Relaxed structures: F-43m TiPtGe(110) on Im-3 IrP3(110)

2 cells of TiPtGe(110) on 1 of IrP3(110), with [1-1-2] along [1-1-1]; the film is strained by −4.5% and −4.5% in the plane and +3.9% along its normal. The learned potential PET-MAD placed the film on the substrate, for up to three pairs of terminations. DFT then relaxed up to 6 Å on each side of the interface, with the rest of the substrate held and the rest of the film rigid, and the same atoms of each slab alone.

The interface (22 Ge, 16 Ir, 48 P, 22 Pt and 22 Ti atoms), relaxed in r2SCAN+rVV10:
130
Lattice="6.9451 0 0 -2.315 6.5479 0 0 0 60.48" pbc="T T F"
Ir 3.526 0.059 7.468
P 2.428 1.898 8.007
P 4.025 3.401 8.081
P 0.107 4.897 8.399
P 4.697 0.246 9.284
P 5.781 2.177 9.276
P -1.263 5.834 9.937
Ir 1.156 1.664 9.994
Ir 3.528 4.891 10.034
P 1.376 3.976 10.073
P 3.256 1.212 10.891
P 4.554 3.036 10.943
P 0.049 4.879 11.631
P 0.033 1.418 12.06
P 3.316 6.042 12.062
Ir 3.473 0 12.871
Ir -1.157 3.274 12.871
P 1.318 0.499 13.66
P 4.599 5.139 13.66
P 4.599 1.659 14.092
P 0.031 3.523 14.88
P 1.318 5.344 14.88
P 5.949 0.705 15.744
Ir 1.157 1.637 15.707
P 3.312 2.569 15.669
Ir 3.473 4.911 15.707
P -1.318 4.478 16.533
P -0.031 6.298 16.533
P 4.661 1.615 17.321
P 0.997 2.775 17.753
P 2.346 4.683 17.753
Ir 3.473 0 18.542
Ir -1.157 3.274 18.542
P 2.284 1.865 19.331
P 3.633 3.773 19.331
P -0.031 4.933 19.763
P 4.661 0.249 20.551
P 5.949 2.07 20.551
P -1.318 5.843 21.34
Ir 1.157 1.637 21.377
P 1.318 3.979 21.415
Ir 3.473 4.911 21.377
P 3.312 1.204 22.204
P 4.599 3.025 22.204
P 0.031 4.889 22.992
P 0.031 1.409 23.424
P 3.312 6.049 23.424
Ir 3.471 0 24.202
Ir 5.783 3.279 24.212
P 1.321 0.494 25.007
P 4.597 5.131 25.015
P 4.546 1.694 25.438
P 0.055 3.511 26.226
P 1.337 5.34 26.223
P 5.912 0.747 27.024
Ir 1.135 1.624 27.036
P 3.245 2.622 27.06
Ir 3.501 4.97 27.074
P 0.058 6.297 27.828
P -1.243 4.486 27.855
P 4.578 1.514 28.642
P 0.774 2.335 29.264
P 2.66 5.282 29.331
Ir 5.647 3.216 29.796
Ti 6.087 0.747 30.904
Ti 1.441 3.899 31.017
Pt 1.609 1.292 31.224
Ge -0.669 5.393 31.195
Pt 3.884 4.716 31.25
Ge 3.857 2.258 31.398
Ti 2.782 0.501 33.359
Pt 5.144 1.316 33.358
Ge 0.555 2.1 33.363
Ti 5.113 3.816 33.395
Pt 0.5 4.589 33.402
Ge 2.855 5.384 33.401
Ti 6.265 0.524 35.533
Pt 1.674 1.312 35.547
Ge 4.037 2.094 35.547
Ti 1.641 3.792 35.549
Pt 3.994 4.586 35.559
Ge -0.592 5.377 35.567
Ti 2.796 0.52 37.724
Pt 5.149 1.312 37.725
Ge 0.562 2.1 37.726
Ti 5.111 3.794 37.724
Pt 0.519 4.586 37.725
Ge 2.877 5.374 37.726
Ti 6.268 0.52 39.904
Pt 1.677 1.312 39.905
Ge 4.034 2.1 39.906
Ti 1.638 3.794 39.904
Pt 3.992 4.586 39.905
Ge -0.596 5.374 39.906
Ti 2.796 0.52 42.085
Pt 5.149 1.312 42.085
Ge 0.562 2.1 42.087
Ti 5.111 3.794 42.085
Pt 0.519 4.586 42.085
Ge 2.877 5.374 42.087
Ti 6.268 0.52 44.265
Pt 1.677 1.312 44.266
Ge 4.034 2.1 44.267
Ti 1.638 3.794 44.265
Pt 3.992 4.586 44.266
Ge -0.596 5.374 44.267
Ti 2.796 0.52 46.445
Pt 5.149 1.312 46.446
Ge 0.562 2.1 46.447
Ti 5.111 3.794 46.445
Pt 0.519 4.586 46.446
Ge 2.877 5.374 46.447
Ti 6.268 0.523 48.601
Pt 1.673 1.316 48.625
Ge 4.032 2.105 48.612
Ti 1.638 3.797 48.601
Pt 3.988 4.59 48.625
Ge -0.598 5.379 48.612
Ti 2.805 0.522 50.808
Pt 5.159 1.312 50.767
Ge 0.548 2.118 50.78
Ti 5.12 3.796 50.808
Pt 0.529 4.586 50.767
Ge 2.863 5.392 50.78
Pt 1.706 1.304 52.864
Pt 4.021 4.578 52.864
Ti 6.253 0.544 52.953
Ti 1.623 3.818 52.953
Ge 4.084 2.078 53.09
Ge -0.546 5.352 53.09

The strained slab of F-43m TiPtGe(110) alone (22 Ge, 22 Pt and 22 Ti atoms), relaxed in r2SCAN+rVV10:
66
Lattice="6.9451 0 0 -2.315 6.5479 0 0 0 35.84" pbc="T T F"
Ge 3.95 2.144 6.765
Ge -0.68 5.418 6.765
Ti 6.046 0.662 7.092
Pt 1.506 1.417 7.124
Ti 1.416 3.936 7.092
Pt 3.821 4.691 7.124
Ti 2.578 0.657 9.19
Pt 4.952 1.434 9.22
Ge 0.338 2.241 9.21
Ti 4.893 3.931 9.19
Pt 0.322 4.708 9.22
Ge 2.653 5.515 9.21
Ti 6.058 0.651 11.39
Pt 1.462 1.445 11.383
Ge 3.827 2.229 11.383
Ti 1.428 3.925 11.39
Pt 3.777 4.719 11.383
Ge -0.804 5.502 11.383
Ti 2.587 0.648 13.557
Pt 4.94 1.44 13.558
Ge 0.353 2.228 13.559
Ti 4.902 3.922 13.557
Pt 0.31 4.714 13.558
Ge 2.668 5.502 13.559
Ti 6.059 0.648 15.738
Pt 1.468 1.44 15.739
Ge 3.825 2.228 15.74
Ti 1.429 3.922 15.738
Pt 3.783 4.714 15.739
Ge -0.805 5.502 15.74
Ti 2.587 0.648 17.918
Pt 4.94 1.44 17.919
Ge 0.353 2.228 17.92
Ti 4.902 3.922 17.918
Pt 0.31 4.714 17.919
Ge 2.668 5.502 17.92
Ti 6.059 0.648 20.098
Pt 1.468 1.44 20.099
Ge 3.825 2.228 20.1
Ti 1.429 3.922 20.098
Pt 3.783 4.714 20.099
Ge -0.805 5.502 20.1
Ti 2.587 0.648 22.278
Pt 4.94 1.44 22.279
Ge 0.353 2.228 22.28
Ti 4.902 3.922 22.278
Pt 0.31 4.714 22.279
Ge 2.668 5.502 22.28
Ti 6.059 0.652 24.434
Ge 3.823 2.233 24.445
Ti 1.429 3.926 24.434
Ge -0.807 5.507 24.445
Pt 1.464 1.445 24.459
Pt 3.779 4.718 24.459
Ti 2.596 0.65 26.641
Pt 4.95 1.44 26.6
Ge 0.339 2.247 26.613
Ti 4.911 3.924 26.641
Pt 0.32 4.714 26.6
Ge 2.654 5.52 26.613
Pt 1.497 1.432 28.697
Pt 3.812 4.706 28.697
Ti 6.044 0.672 28.786
Ti 1.414 3.946 28.786
Ge 3.875 2.206 28.923
Ge -0.755 5.48 28.923
